Relaxed structures: P63/mmc Hf(10-11) on I-42m Cu2ZnSiTe4(001)

6 cells of Hf(10-11) on 3 of Cu2ZnSiTe4(001), with [2-1-1-3] along [100]; the film is strained by +1.3% and −4.1% in the plane and +0.9% along its normal. The learned potential PET-MAD placed the film on the substrate, for up to three pairs of terminations. DFT then relaxed up to 6 Å on each side of the interface, with the rest of the substrate held and the rest of the film rigid, and the same atoms of each slab alone.

The interface (Cu24Hf60Si12Te48Zn12), relaxed in r2SCAN+rVV10:
156
Lattice="5.952 0 0 0 17.8561 0 0 0 48" pbc="T T F"
Cu 2.96 0.035 7.249
Cu 2.96 5.987 7.249
Cu 2.96 11.939 7.249
Te 4.754 1.608 7.385
Te 1.218 4.357 7.386
Te 4.754 7.56 7.385
Te 1.218 10.309 7.386
Te 4.754 13.512 7.385
Te 1.218 16.261 7.386
Zn 2.974 2.969 8.887
Zn 2.974 8.921 8.887
Zn 2.974 14.873 8.887
Si 5.948 -0.001 8.96
Si 5.948 5.951 8.96
Si 5.948 11.903 8.96
Te 1.46 1.437 10.487
Te 4.487 4.514 10.484
Te 1.46 7.389 10.487
Te 4.487 10.466 10.484
Te 1.46 13.341 10.487
Te 4.487 16.418 10.484
Cu 2.976 0 11.915
Cu 0 2.976 11.915
Cu 2.976 5.952 11.915
Cu 0 8.928 11.915
Cu 2.976 11.904 11.915
Cu 0 14.88 11.915
Te 4.416 1.536 13.34
Te 1.536 4.416 13.34
Te 4.416 7.488 13.34
Te 1.536 10.368 13.34
Te 4.416 13.44 13.34
Te 1.536 16.32 13.34
Zn 0 0 14.876
Si 2.976 2.976 14.876
Zn 0 5.952 14.876
Si 2.976 8.928 14.876
Zn 0 11.904 14.876
Si 2.976 14.88 14.876
Te 1.536 1.536 16.412
Te 4.416 4.416 16.412
Te 1.536 7.488 16.412
Te 4.416 10.368 16.412
Te 1.536 13.44 16.412
Te 4.416 16.32 16.412
Cu 2.976 0 17.837
Cu 0 2.976 17.837
Cu 2.976 5.952 17.837
Cu 0 8.928 17.837
Cu 2.976 11.904 17.837
Cu 0 14.88 17.837
Te 4.512 1.44 19.262
Te 1.44 4.512 19.262
Te 4.512 7.392 19.262
Te 1.44 10.464 19.262
Te 4.512 13.344 19.262
Te 1.44 16.416 19.262
Si 0 0 20.799
Zn 2.976 2.976 20.799
Si 0 5.952 20.799
Zn 2.976 8.928 20.799
Si 0 11.904 20.799
Zn 2.976 14.88 20.799
Te 1.44 1.44 22.335
Te 4.512 4.512 22.335
Te 1.44 7.392 22.335
Te 4.512 10.464 22.335
Te 1.44 13.344 22.335
Te 4.512 16.416 22.335
Cu 2.976 0 23.76
Cu 0 2.976 23.76
Cu 2.976 5.952 23.76
Cu 0 8.928 23.76
Cu 2.976 11.904 23.76
Cu 0 14.88 23.76
Te 1.582 4.388 25.136
Te 1.556 10.33 25.098
Te 4.308 7.519 25.249
Te 1.573 16.317 25.164
Te 4.391 1.602 25.314
Te 4.446 13.438 25.296
Zn 5.184 17.025 26.214
Zn 0.632 6.614 26.375
Zn 5.891 11.689 26.613
Si 2.275 8.401 26.678
Si 3.468 15.455 26.724
Si 3.022 3.14 26.829
Te 5.034 9.82 28.441
Te 2.119 12.12 28.523
Te 0.215 4.668 28.575
Te 1.505 0.811 28.698
Cu 2.458 9.417 28.797
Cu 2.803 14.685 28.752
Te 0.135 15.295 28.869
Cu 2.43 3.385 29.036
Te 3.26 6.584 29.011
Hf 5.599 7.715 30.484
Hf 2.563 16.597 30.593
Hf 3.536 1.63 30.81
Hf 4.467 4.602 30.83
Hf 0.703 10.58 30.755
Hf 3.662 11.085 30.903
Hf 1.526 13.628 30.871
Hf 0.553 2.35 30.977
Hf 4.471 14.244 31.041
Hf 5.526 17.183 31.036
Hf 1.55 5.282 31.115
Hf 2.568 8.225 31.248
Hf 1.854 0.46 33.142
Hf 4.928 9.395 33.09
Hf 5.78 12.344 33.101
Hf 2.836 3.391 33.185
Hf 3.8 6.35 33.225
Hf 0.804 15.32 33.194
Hf 3.797 16.047 33.443
Hf 4.841 1.159 33.506
Hf 5.835 4.106 33.518
Hf 0.812 7.093 33.469
Hf 1.935 10.138 33.522
Hf 2.852 13.057 33.518
Hf 1.061 2.24 35.582
Hf 2.053 5.216 35.582
Hf 3.045 8.192 35.582
Hf 4.037 11.168 35.582
Hf 5.029 14.144 35.582
Hf 0.069 17.12 35.582
Hf 3.085 0.027 35.967
Hf 4.077 3.003 35.967
Hf 5.069 5.979 35.967
Hf 0.109 8.955 35.967
Hf 1.101 11.931 35.967
Hf 2.093 14.907 35.967
Hf 5.293 1.091 38.023
Hf 0.333 4.067 38.023
Hf 1.325 7.043 38.023
Hf 2.317 10.019 38.023
Hf 3.309 12.995 38.023
Hf 4.301 15.971 38.023
Hf 2.336 1.813 38.484
Hf 3.328 4.789 38.484
Hf 4.32 7.765 38.484
Hf 5.312 10.741 38.484
Hf 0.352 13.717 38.484
Hf 1.344 16.693 38.484
Hf 4.655 2.91 40.41
Hf 5.647 5.886 40.41
Hf 0.687 8.862 40.41
Hf 1.679 11.838 40.41
Hf 2.671 14.814 40.41
Hf 3.663 17.79 40.41
Hf 0.652 0.663 40.77
Hf 1.644 3.639 40.77
Hf 2.636 6.616 40.77
Hf 3.628 9.591 40.77
Hf 4.62 12.568 40.77
Hf 5.612 15.544 40.77

The strained slab of P63/mmc Hf(10-11) alone (Hf60), relaxed in r2SCAN+rVV10:
60
Lattice="5.952 0 0 0 17.8561 0 0 0 23.04" pbc="T T F"
Hf 3.561 1.595 6.511
Hf 4.553 4.571 6.511
Hf 5.545 7.547 6.511
Hf 0.585 10.523 6.511
Hf 1.577 13.499 6.511
Hf 2.569 16.475 6.511
Hf 0.547 2.302 6.889
Hf 1.539 5.278 6.889
Hf 2.531 8.254 6.889
Hf 3.523 11.23 6.889
Hf 4.515 14.206 6.889
Hf 5.507 17.182 6.889
Hf 1.885 0.454 8.857
Hf 2.877 3.43 8.857
Hf 3.869 6.406 8.857
Hf 4.861 9.382 8.857
Hf 5.853 12.358 8.857
Hf 0.893 15.335 8.857
Hf 4.864 1.174 9.243
Hf 5.856 4.15 9.242
Hf 0.896 7.126 9.243
Hf 1.888 10.102 9.242
Hf 2.88 13.078 9.243
Hf 3.872 16.054 9.242
Hf 1.079 2.257 11.32
Hf 2.071 5.233 11.32
Hf 3.063 8.209 11.32
Hf 4.055 11.185 11.32
Hf 5.047 14.161 11.32
Hf 0.087 17.137 11.32
Hf 3.103 0.044 11.705
Hf 4.095 3.02 11.705
Hf 5.087 5.996 11.705
Hf 0.127 8.972 11.705
Hf 1.119 11.948 11.705
Hf 2.111 14.924 11.705
Hf 5.31 1.108 13.761
Hf 0.35 4.084 13.761
Hf 1.342 7.06 13.761
Hf 2.334 10.036 13.761
Hf 3.326 13.012 13.761
Hf 4.318 15.988 13.761
Hf 2.353 1.83 14.222
Hf 3.345 4.806 14.222
Hf 4.337 7.782 14.222
Hf 5.329 10.758 14.222
Hf 0.369 13.735 14.222
Hf 1.361 16.71 14.222
Hf 4.673 2.927 16.149
Hf 5.665 5.903 16.149
Hf 0.705 8.879 16.149
Hf 1.697 11.855 16.149
Hf 2.689 14.831 16.149
Hf 3.681 17.807 16.149
Hf 0.669 0.681 16.508
Hf 1.661 3.657 16.508
Hf 2.653 6.633 16.508
Hf 3.645 9.609 16.508
Hf 4.637 12.585 16.508
Hf 5.629 15.561 16.508
